Relaxed structures: amorphous As33Sb21In16Se30

A learned potential made each cell by melting and quenching, and DFT then relaxed it at 0 K.

A cell of the glass, with its volume free (33 As, 16 In, 21 Sb and 30 Se atoms), relaxed in r2SCAN+rVV10:
100
Lattice="14.0718 0 0 0 14.0718 0 0 0 14.0718" pbc="T T T"
Se 13.2 2.899 0.108
Se 10.568 5.711 0.087
Se 12.089 13.199 0.216
In 9.668 8.48 0.435
In 0.493 0.591 0.684
As 4.411 5.467 0.749
Se 12.477 8.667 0.698
As 6.752 8.253 0.785
As 6.337 1.968 0.935
As 9.3 11.116 1.13
Se 2.653 2.22 1.407
In 13.082 11.108 1.416
As 0.605 5.758 1.538
Se 1.516 11.959 1.616
As 7.01 10.584 1.754
As 5.485 12.704 1.81
In 10.935 1.514 1.902
As 7.417 0.097 2.022
Sb 3.781 7.664 2.086
As 13.016 4.03 2.22
In 6.267 4.365 2.56
Se 8.834 3.774 3.022
As 13.529 0.445 3.192
Se 9.901 7.945 3.278
In 12.539 8.08 3.343
As 2.114 5.911 3.413
As 3.048 0.272 3.802
As 1.156 12.783 3.865
Se 6.497 6.617 4.008
Se 12.54 10.729 4.027
In 9.841 10.872 3.994
As 0.008 2.667 4.075
Se 7.156 10.316 4.085
Se 9.851 13.583 4.17
Sb 4.7 12.252 4.382
Se 5.184 2.896 4.565
As 1.862 9.311 4.65
In 9.017 5.776 4.744
Sb 7.529 1.384 4.756
As 0.551 7.23 4.828
Sb 11.625 2.662 5.159
As 4.114 8.571 5.51
Sb 11.939 13.961 5.783
Se 11.402 6.145 5.918
As 2.19 0.742 6.035
In 5.517 5.128 5.986
Sb 2.301 3.466 6.169
As 6.218 13.536 6.198
Se 9.843 10.107 6.72
As 1.284 10.402 6.839
As 3.61 6.718 7.051
As 3.748 10.473 7.119
As 4.319 0.701 7.221
Sb 8.824 2.429 7.246
Se 7.846 4.871 7.247
As 7.495 10.52 7.254
Se 7.328 8.067 7.512
Sb 11.912 4.17 7.562
Se 10.193 13.815 7.788
Se 0.459 4.055 8.004
Sb 0.756 8.052 8.067
As 4.066 2.94 8.217
Sb 13.913 0.89 8.443
As 5.345 7.336 8.711
In 11.247 11.465 8.673
Se 12.376 8.853 8.808
Se 13.784 12.368 9.044
Sb 3.502 13.18 9.176
As 4.368 9.484 9.328
As 7.727 1.455 9.459
Se 7.643 11.059 9.541
In 6.264 13.273 9.853
Sb 2.321 1.61 10.072
Sb 9.594 6.605 10.218
As 2.35 8.439 10.249
In 10.112 0.691 10.479
Se 12.623 1.631 10.621
In 6.749 3.385 10.924
Sb 2.154 10.939 11.205
Se 10.516 12.173 11.159
As 7.319 5.947 11.448
In 12.575 8.532 11.432
In 13.044 13.03 11.647
Se 13.533 6.129 11.661
Se 9.921 8.742 11.689
Sb 11.321 4.841 11.785
Se 4.373 2.833 11.977
Sb 4.003 6.812 12.423
Sb 5.98 8.979 12.398
Se 1.43 13.89 12.373
Se 13.97 10.523 12.451
Se 6.287 12.952 12.49
As 9.935 1.439 13.219
As 7.922 2.727 13.29
Sb 4.384 0.769 13.624
Sb 3.746 10.458 13.568
In 8.651 13.255 13.728
Sb 2.04 4.255 13.946
Sb 8.02 5.334 13.986
As 2.307 8.243 13.979

A cell of the glass, with its volume free (33 As, 16 In, 21 Sb and 30 Se atoms), relaxed in r2SCAN+rVV10:
100
Lattice="14.0214 0 0 0 14.0214 0 0 0 14.0214" pbc="T T T"
Sb 9.748 11.976 0.041
Sb 3.673 5.587 0.061
As 3.343 13.508 0.094
Se 0.503 7.848 0.178
Sb 0.793 5.256 0.298
Sb 5.604 12.053 0.442
Se 11.995 10.675 0.488
Se 1.123 1.76 0.705
Se 11.017 6.103 0.8
In 12.608 2.342 1.115
Se 7.17 6.207 1.102
In 5.822 8.559 1.158
Sb 0.972 13.147 1.35
Se 4.778 2.862 1.573
Se 11.599 0.042 1.72
Se 9.027 3.331 1.95
Se 2.011 10.258 2.057
Se 8.059 9.65 2.165
As 7.205 13.59 2.356
In 9.333 7.23 2.484
Sb 3.67 7.194 2.552
In 9.453 0.839 2.971
In 6.684 4.149 3.083
Se 12.608 3.9 3.238
Sb 0.996 4.893 3.332
Se 11.261 8.962 3.309
In 5.129 0.929 3.364
Sb 4.175 10.833 3.452
As 13.116 7.53 3.732
As 0.947 9.175 4.015
As 1.029 13.616 4.017
Sb 7.329 11.627 4.092
Se 2.114 2.724 4.214
Se 5.087 5.865 4.324
Se 9.16 5.43 4.474
As 3.393 13.176 4.499
Se 9.827 12.105 4.626
Sb 13.612 11.407 4.846
Se 6.304 2.448 5.192
As 10.344 1.686 5.35
In 9.944 9.606 5.528
As 7.478 8.546 5.575
In 3.968 3.641 5.896
Se 4.039 9.747 5.859
As 11.748 13.85 6.108
Sb 12.08 3.593 6.194
As 13.236 7.304 6.214
As 8.175 6.38 6.441
Se 6.731 13.072 6.487
In 1.582 8.733 6.707
Se 1.854 5.178 6.769
As 13.545 1.465 7.057
In 4.116 12.356 7.071
Se 0.783 11.355 7.247
As 11.649 8.787 7.342
Se 3.192 1.198 7.53
Sb 8.79 1.526 7.602
As 6.792 9.35 7.786
As 8.06 11.491 7.779
As 10.084 6.971 7.979
Se 10.331 3.555 8.22
As 4.891 6.665 8.312
As 10.578 13.603 8.3
As 2.445 6.791 8.438
As 4.974 4.21 8.557
In 1.37 2.902 8.868
As 12.866 11.324 8.891
As 12.306 1.17 9.188
As 8.36 8.11 9.322
Sb 4.98 0.984 9.435
Se 13.349 4.841 9.376
Sb 7.471 4.521 9.666
Sb 4.639 12.142 9.941
Se 7.311 12.111 9.939
As 13.898 13.388 9.862
As 13.892 9.648 10.435
Sb 9.866 10.074 10.38
Se 7.968 2.076 10.506
As 3.406 4.209 10.509
In 10.873 5.428 10.508
Sb 1.12 5.903 10.904
Sb 5.499 7.56 10.897
As 11.852 8.311 10.926
As 3.627 2.01 11.548
As 10.57 13.044 11.714
In 0.586 1.952 11.9
As 6.242 5.191 11.876
Se 2.306 12.898 12.06
As 12.966 13.386 12.128
In 10.075 1.572 12.263
Se 3.298 7.619 12.383
Se 12.083 3.206 12.676
Se 6.58 13.708 12.721
As 6.009 9.873 12.834
Sb 0.2 11.108 12.778
Sb 8.696 5.774 12.936
Sb 8.685 9.507 12.955
In 5.819 2.282 13.153
In 11.969 8.163 13.59
As 8.41 3.127 13.675

A cell of the glass, with its volume free (33 As, 16 In, 21 Sb and 30 Se atoms), relaxed in r2SCAN+rVV10:
100
Lattice="14.1218 0 0 0 14.1218 0 0 0 14.1218" pbc="T T T"
Se 6.61 13.337 0.243
Sb 3.862 4.891 0.734
As 10.557 9.488 0.825
Se 12.978 12.134 0.886
As 11.584 1.94 1.235
Se 12.598 8.255 1.328
Se 13.94 1.447 1.427
Sb 6.832 5.034 1.392
Sb 2.183 8.99 1.688
As 1.73 6.277 1.996
Sb 11.325 4.505 2.078
As 9.642 12.981 2.1
As 11.399 11.19 2.383
Sb 7.123 10.232 2.487
As 9.166 8.47 2.646
Se 3.649 3.32 2.855
Sb 0.532 12.503 2.851
Se 4.097 12.802 3.017
In 1.035 3.1 3.057
In 6.763 13.608 3.104
As 10.444 0.991 3.247
Sb 6.796 2.397 3.459
Sb 5.732 7.954 3.602
As 0.724 9.998 3.749
Se 13.236 4.709 3.801
As 9.273 3.27 4.402
As 12.436 1.106 4.653
In 3.085 10.821 4.669
As 7.875 11.684 4.678
Sb 11.302 7.066 4.753
As 9.997 9.371 4.815
As 12.815 12.782 4.85
In 3.77 0.341 4.989
As 2.984 6.625 4.956
Se 1.624 1.815 5.365
As 9.13 5.602 5.526
In 7.654 8.186 5.719
As 4.214 8.641 5.702
Se 5.902 1.552 5.761
Sb 5.015 4.967 5.854
As 9.088 1.645 6.292
Se 6.354 10.751 6.309
In 0.65 13.545 6.407
Sb 1.087 6.014 6.75
Se 3.087 12.571 6.765
As 11.402 1.379 6.96
Se 13.642 9.701 7.11
Sb 12.642 7.32 7.337
Sb 10.161 12.276 7.312
Se 6.234 6.478 7.604
Sb 12.094 3.846 7.844
As 9.767 5.251 7.834
In 1.341 3.297 7.991
Se 4.083 3.61 7.978
Se 9.491 9.888 8.218
Sb 8.126 3.219 8.261
Sb 2.739 9.717 8.403
Se 8.292 13.483 8.632
As 0.744 0.704 8.673
As 1.985 7.171 8.97
In 7.026 11.153 8.989
As 11.991 12.536 9.344
In 4.282 5.858 9.411
Se 5.108 9.3 9.428
In 13.445 10.307 9.667
As 12.745 0.715 9.887
Se 8.339 7.454 10.425
As 9.479 2.557 10.546
As 11.301 4.259 10.478
Se 4.891 12.886 10.541
Se 1.289 4.105 10.583
Sb 13.974 6.375 10.554
Se 1.715 10.869 10.562
In 9.825 9.777 10.882
In 2.253 13.932 10.855
Sb 5.988 1.155 10.991
As 3.493 2.245 11.019
Se 12.161 8.697 11.259
Se 10.949 12.26 11.43
In 8.542 13.635 11.649
As 7.672 3.887 11.716
Se 7.578 10.852 11.695
Se 4.968 5.885 11.847
Se 13.821 0.004 11.909
In 6.02 8.33 11.906
Sb 9.217 6 12.338
As 1.396 7.144 12.62
As 11.816 3.322 12.737
In 0.263 2.561 12.778
In 4.661 12.032 13.119
Sb 2.996 2.026 13.603
Se 4.461 9.551 13.644
Se 2.481 13.404 13.616
As 5.908 1.427 13.716
Sb 0.189 9.31 13.726
As 12.323 5.507 13.83
As 7.933 3.001 14.031
As 0.674 5.345 14.087
Se 7.565 7.164 14.07
Se 10.068 13.786 14.08

A cell of the glass, with its volume free (33 As, 16 In, 21 Sb and 30 Se atoms), relaxed in r2SCAN+rVV10:
100
Lattice="14.0717 0 0 0 14.0717 0 0 0 14.0717" pbc="T T T"
Se 4.296 2.052 0.001
Se 7.875 6.189 0.216
Se 12.593 11.407 0.201
In 5.517 10.198 0.59
In 10.07 1.341 0.83
Se 1.662 8.211 0.843
Sb 6.056 0.471 1.094
In 9.558 7.96 1.151
Sb 0.928 11.604 1.322
Se 1.216 0.126 1.379
Se 8.112 10.18 1.379
Se 12.319 2.377 1.736
Sb 6.613 4.045 1.948
In 3.316 6.181 1.954
As 12.173 5.667 2.098
As 11.995 8.165 2.233
Se 9.144 3.505 2.345
As 1.705 4.047 2.46
As 3.829 10.889 2.518
Se 9.053 13.605 2.5
Sb 10.805 11.487 2.617
As 5.202 7.807 3.041
As 0.289 5.916 3.248
Sb 4.251 0.019 3.313
As 5.913 2.041 3.835
In 12.89 1.068 3.912
Se 8.974 7.135 3.939
Se 12.925 12.442 3.937
In 7.407 9.413 4.013
As 3.324 9.025 4.09
As 5.566 11.804 4.077
In 8.566 1.767 4.283
Sb 6.294 5.738 4.378
In 11.23 8.288 4.907
Sb 4.281 3.753 4.989
Se 9.898 10.632 5.133
As 11.328 4.763 5.44
As 13.818 4.807 5.383
Se 10.721 0.903 5.611
Sb 0.825 2.357 5.553
As 4.13 10.686 5.803
Se 13.829 8.865 5.901
Se 8.349 3.705 6.159
In 11.878 12.039 6.486
Se 6.577 0.015 6.718
Se 3.423 7.098 6.801
As 5.931 9.398 6.881
Se 11.025 6.541 7.039
In 7.977 6.615 7.006
Sb 4.026 13.747 7.1
In 0.809 6.615 7.176
Sb 10.803 2.916 7.302
Se 0.514 13 7.267
As 4.88 3.588 7.553
As 7.672 11.086 7.553
Se 13.559 2.627 7.843
As 12.844 9.808 7.91
As 3.076 2.04 7.997
Sb 7.077 2.14 8.186
Se 8.842 9.138 8.479
As 0.761 11.054 8.717
As 10.993 13.269 8.74
As 2.005 4.864 9.12
As 3.451 6.93 9.233
As 5.062 9.643 9.316
In 13.533 0.367 9.361
As 5.739 5.947 9.523
Sb 13.281 7.376 9.729
As 8.785 13.853 9.726
As 6.623 11.535 9.791
Sb 4.456 13.057 9.875
Se 8.826 4.264 10.004
As 11.205 11.272 10.134
Se 5.808 1.123 10.538
Sb 6.98 8.243 10.491
In 3.606 2.738 10.565
Sb 10.61 6.831 10.938
Sb 10.057 1.874 10.99
As 12.888 3.551 10.99
As 0.541 5.337 10.987
Sb 13.652 11.968 11.041
Se 1.724 1.051 11.421
Se 0.154 9.18 11.37
As 5.185 4.772 11.647
Sb 9.447 12.324 11.89
In 7.77 4.436 12.363
Sb 2.573 7.561 12.535
As 11.42 4.768 12.572
As 5.062 8.515 12.614
Se 10.625 8.74 12.687
Se 11.241 14.051 12.816
Se 8.259 1.9 12.95
Sb 13.859 1.926 13.124
Se 2.212 11.353 13.151
Se 5.621 12.632 13.397
As 4.708 6.277 13.546
In 3.018 13.846 13.474
Sb 1.34 4.257 13.877
As 13.194 5.864 13.922
In 13.109 8.776 13.853

A cell of the glass, with its volume free (33 As, 16 In, 21 Sb and 30 Se atoms), relaxed in r2SCAN+rVV10:
100
Lattice="14.045 0 0 0 14.045 0 0 0 14.045" pbc="T T T"
Se 3.502 4.364 0.271
Se 7.437 3.22 0.445
In 3.422 7.138 0.64
Se 11.913 10.799 0.593
Se 13.431 0.472 0.67
In 13.474 4.389 0.658
Se 6.145 7.236 1.02
Sb 4.101 11.981 1.028
In 6.937 0.742 1.093
Sb 13.476 8.32 1.193
In 0.305 12.15 1.346
Sb 2.854 1.666 1.616
Se 1.082 6.293 1.771
In 8.86 6.978 2.105
As 3.217 9.572 2.139
Se 9.658 0.651 2.154
Sb 5.737 4.618 2.154
Se 11.64 3.641 2.344
As 0.929 9.978 2.766
Se 6.561 12.823 2.788
Se 2.541 13.281 2.799
As 8.994 12.545 3.086
In 12.927 1.508 3.164
Se 4.785 2.125 3.37
Se 1.17 2.832 3.43
Sb 11.749 7.444 3.397
Se 7.94 4.842 3.761
As 12.272 13.002 3.869
Se 4.016 5.983 4.141
In 4.272 8.591 4.416
Se 11.253 9.765 4.467
Se 8.508 1.697 4.965
Sb 0.039 5.367 4.975
Se 6.851 8.509 5.045
In 13.759 11.02 4.994
In 2.996 2.564 5.44
As 8.682 13.36 5.422
In 6.223 5.731 5.647
As 0.043 7.961 5.566
Sb 10.3 5.921 5.827
As 11.08 13.018 5.984
Sb 11.723 1.621 6.092
As 1.915 0.303 6.405
As 2.289 8.719 6.388
As 12.319 4.472 6.793
Se 1.983 4.691 6.768
Se 5.395 3.338 6.85
Sb 10.601 8.596 7.014
Sb 7.431 10.288 6.987
As 1.435 10.892 7.111
As 4.877 11.092 7.222
In 8.077 2.621 7.372
As 5.456 13.485 7.422
Se 8.273 5.339 7.5
As 14.034 1.383 7.593
As 13.067 7.829 7.8
Se 5.092 7.001 8.177
As 3.369 0.36 8.405
Se 10.587 2.215 8.414
Sb 11.973 11.606 8.642
Sb 2.55 7.362 8.677
In 0.166 3.979 8.76
As 0.012 9.853 8.857
As 13.997 13.437 9.013
In 5.266 4.572 9.216
As 8.518 12.598 9.15
As 9.605 7.391 9.411
Sb 7.315 8.807 9.574
As 2.537 12.428 9.683
Se 7.037 1.854 9.773
As 6.329 13.538 9.777
Sb 4.808 10.855 9.958
In 9.543 0.703 10.469
Se 3.445 3.241 10.561
As 2.759 9.211 10.635
Sb 10.131 5.083 10.745
As 9.054 10.795 10.761
Sb 1.491 4.926 11.192
As 11.311 12.17 11.166
As 12.979 2.378 11.273
Se 6.831 5.028 11.297
As 12.365 6.574 11.342
As 10.817 8.563 11.266
As 13.556 14.006 11.355
Sb 2.212 13.917 11.898
Se 3.836 7.469 11.977
Sb 12.836 10.331 12.269
In 6.554 7.721 12.372
Sb 10.646 2.3 12.58
In 5.313 3.294 12.751
Se 8.042 13.748 12.835
As 0.741 2.988 12.863
Se 5.784 10.446 12.974
As 9.196 8.097 13.125
Sb 8.193 11.218 13.332
Se 1.992 11.647 13.291
As 9.563 5.694 13.37
Se 4.746 0.679 13.625
As 11.913 6.308 13.707
Sb 10.839 13.828 13.983

A cell of the glass, with its volume free (33 As, 16 In, 21 Sb and 30 Se atoms), relaxed in r2SCAN+rVV10:
100
Lattice="14.0746 0 0 0 14.0746 0 0 0 14.0746" pbc="T T T"
As 13.885 9.164 0.23
Sb 7.939 4.295 0.303
As 1.775 12.9 0.484
As 7.649 6.936 0.638
Sb 13.588 6.54 0.751
In 4.164 11.78 0.838
In 8.025 12.61 0.84
Se 10.632 4.285 1.087
In 2.897 5.305 1.243
Se 4.205 7.548 1.313
Sb 0.96 2.364 1.699
Se 5.729 13.748 1.688
In 10.701 1.653 1.843
Se 11.261 8.243 1.896
Se 0.68 10.219 2.169
Se 10.206 12.99 2.267
Se 7.695 10.277 2.384
Sb 3.733 2.896 2.461
Sb 13.904 14.053 2.938
Se 0.934 6.231 2.952
As 6.927 7.14 3.03
In 2.458 8.519 3.059
Se 8.29 1.875 3.191
In 10.907 5.784 3.232
Se 3.902 10.917 3.311
In 10.088 9.818 3.779
As 6.538 4.794 3.865
Se 12.227 1.708 3.972
As 9.054 7.346 4.292
As 1.927 0.492 4.548
As 8.78 3.853 4.491
Sb 6.202 10.437 4.493
In 9.118 13.765 4.511
Se 12.284 10.822 4.699
As 3.398 3.812 4.943
Se 6.555 13.043 4.934
As 1.173 2.811 4.962
Se 12.123 5.205 5.506
Se 3.258 8.087 5.563
As 5.165 2.151 5.715
As 5.999 5.884 6.019
As 12.047 7.584 6.01
Se 8.713 10.552 6.247
Sb 1.618 6.232 6.295
As 8.38 6.524 6.472
Se 10.837 13.828 6.464
As 8.39 2.849 6.76
As 1.055 13.871 6.775
In 11.381 11.033 7.139
Sb 0.978 10.034 7.168
As 6.178 3.767 7.309
As 3.224 12.836 7.269
Sb 1.389 2.318 7.628
In 6.915 12.95 7.611
As 4.739 0.631 7.679
As 13.876 7.68 7.686
As 8.422 8.672 7.724
As 10.851 8.312 8.098
Sb 10.229 4.173 8.347
Se 2.86 5.563 8.505
Sb 9.376 13.972 8.617
Sb 12.815 2.211 8.724
As 13.495 11.595 8.68
Sb 4.346 7.626 9.048
Se 5.988 10.948 9.081
As 2.401 9.484 9.39
Se 10.043 11.641 9.655
As 7.397 1.9 9.84
Sb 3.825 1.939 9.867
In 3.553 11.973 9.865
In 10.152 6.561 10.212
Se 12.958 4.275 10.345
Sb 0.076 0.231 10.421
Sb 12.615 9.894 10.548
Sb 6.018 4.127 10.702
Sb 9.737 2.696 10.847
As 0.803 8.348 10.896
In 7.859 10.856 11.064
Se 8 8.207 11.247
As 7.231 13.956 11.212
As 4.724 14.017 11.375
Se 4.096 6.826 11.504
As 8.512 4.817 11.832
Sb 11.641 13.712 11.786
As 1.353 2.124 11.851
Sb 1.329 11.779 12.23
Se 11.702 7.203 12.293
As 12.797 11.472 12.738
Se 5.407 10.689 12.841
Sb 13.49 3.601 12.946
As 1.874 9.245 12.949
Se 1.383 5.625 13.135
In 5.779 8.078 13.067
Se 5.179 3.845 13.227
Se 8.096 0.792 13.302
Se 9.433 11.016 13.281
In 5.199 1.254 13.719
In 9.764 8.321 13.656
As 2.382 1.099 13.854
Se 12.371 1.074 13.867
